Relaxed crystal structures

K2CoI4 (P21/m), relaxed in r2SCAN+rVV10:
{"group": "P2_1/m", "cell": {"a": 7.69, "b": 7.949, "c": 9.497, "beta": 108.2}, "sites": [["K", "2e", 0.2228, 0.25, 0.053], ["K", "2e", 0.2633, 0.25, 0.569], ["Co", "2e", 0.783, 0.25, 0.2008], ["I", "2e", 0.5878, 0.25, 0.3785], ["I", "2e", 0.6015, 0.25, 0.9212], ["I", "4f", -0.0042, 0.0033, 0.7395]]}

KNiI4 (I41/a), relaxed in r2SCAN+rVV10:
{"group": "I4_1/a", "origin": 2, "cell": {"a": 7.349, "c": 17.672}, "sites": [["Ni", "4a", 0, 0.25, 0.125], ["K", "4b", 0, 0.25, 0.625], ["I", "16f", 0.2465, 0.1126, 0.0471]]}

KOsI6 (R-3), relaxed in r2SCAN+rVV10:
{"group": "R-3", "cell": {"a": 10.495, "c": 9.229}, "sites": [["Os", "3a", 0, 0, 0], ["K", "3b", 0, 0, 0.5], ["I", "18f", 0.181, 0.2261, 0.1697]]}

KFeI4 (P4/nbm), relaxed in r2SCAN+rVV10:
{"group": "P4/nbm", "origin": 1, "cell": {"a": 8.696, "c": 6.58}, "sites": [["K", "2a", 0, 0, 0], ["Fe", "2c", 0, 0.5, 0], ["I", "8m", 0.1599, 0.6599, 0.2489]]}

KCoI4 (P4/nbm), relaxed in r2SCAN+rVV10:
{"group": "P4/nbm", "origin": 1, "cell": {"a": 8.694, "c": 6.362}, "sites": [["K", "2a", 0, 0, 0], ["Co", "2c", 0, 0.5, 0], ["I", "8m", 0.1587, 0.6587, 0.2516]]}

KReI6 (P-1), relaxed in r2SCAN+rVV10:
{"group": "P-1", "cell": {"a": 6.577, "b": 6.825, "c": 7.601, "alpha": 99.86, "beta": 114.65, "gamma": 94.49}, "sites": [["K", "1a", 0, 0, 0], ["Re", "1g", 0, 0.5, 0.5], ["I", "2i", 0.2014, 0.5994, 0.2745], ["I", "2i", 0.2174, 0.1794, 0.5472], ["I", "2i", 0.3558, 0.7294, 0.8365]]}

KFeI4 (P4/nbm), relaxed in r2SCAN+U:
{"group": "P4/nbm", "origin": 1, "cell": {"a": 8.847, "c": 6.715}, "sites": [["K", "2b", 0, 0, 0.5], ["Fe", "2c", 0, 0.5, 0], ["I", "8m", 0.1597, 0.6597, 0.2425]]}

KFeI4 (P4/nbm), relaxed in r2SCAN:
{"group": "P4/nbm", "origin": 1, "cell": {"a": 8.869, "c": 6.654}, "sites": [["K", "2b", 0, 0, 0.5], ["Fe", "2c", 0, 0.5, 0], ["I", "8m", 0.1588, 0.6588, 0.2418]]}

KFeI4 (I222), relaxed in r2SCAN+rVV10:
{"group": "I222", "cell": {"a": 8.852, "b": 8.041, "c": 7.216}, "sites": [["Fe", "2a", 0, 0, 0], ["K", "2b", 0.5, 0, 0], ["I", "8k", 0.1653, 0.1778, 0.2107]]}

KFeI4 (P-1), relaxed in r2SCAN+rVV10:
{"group": "P-1", "cell": {"a": 7.835, "b": 7.951, "c": 8.662, "alpha": 87.3, "beta": 75.55, "gamma": 88.92}, "sites": [["K", "2i", 0.2366, 0.2505, 0.4344], ["Fe", "2i", 0.2193, 0.7439, 0.7113], ["I", "2i", 0.0056, 0.9924, 0.7641], ["I", "2i", 0.0239, 0.4837, 0.7615], ["I", "2i", 0.3894, 0.7578, 0.4157], ["I", "2i", 0.4162, 0.7428, 0.9031]]}
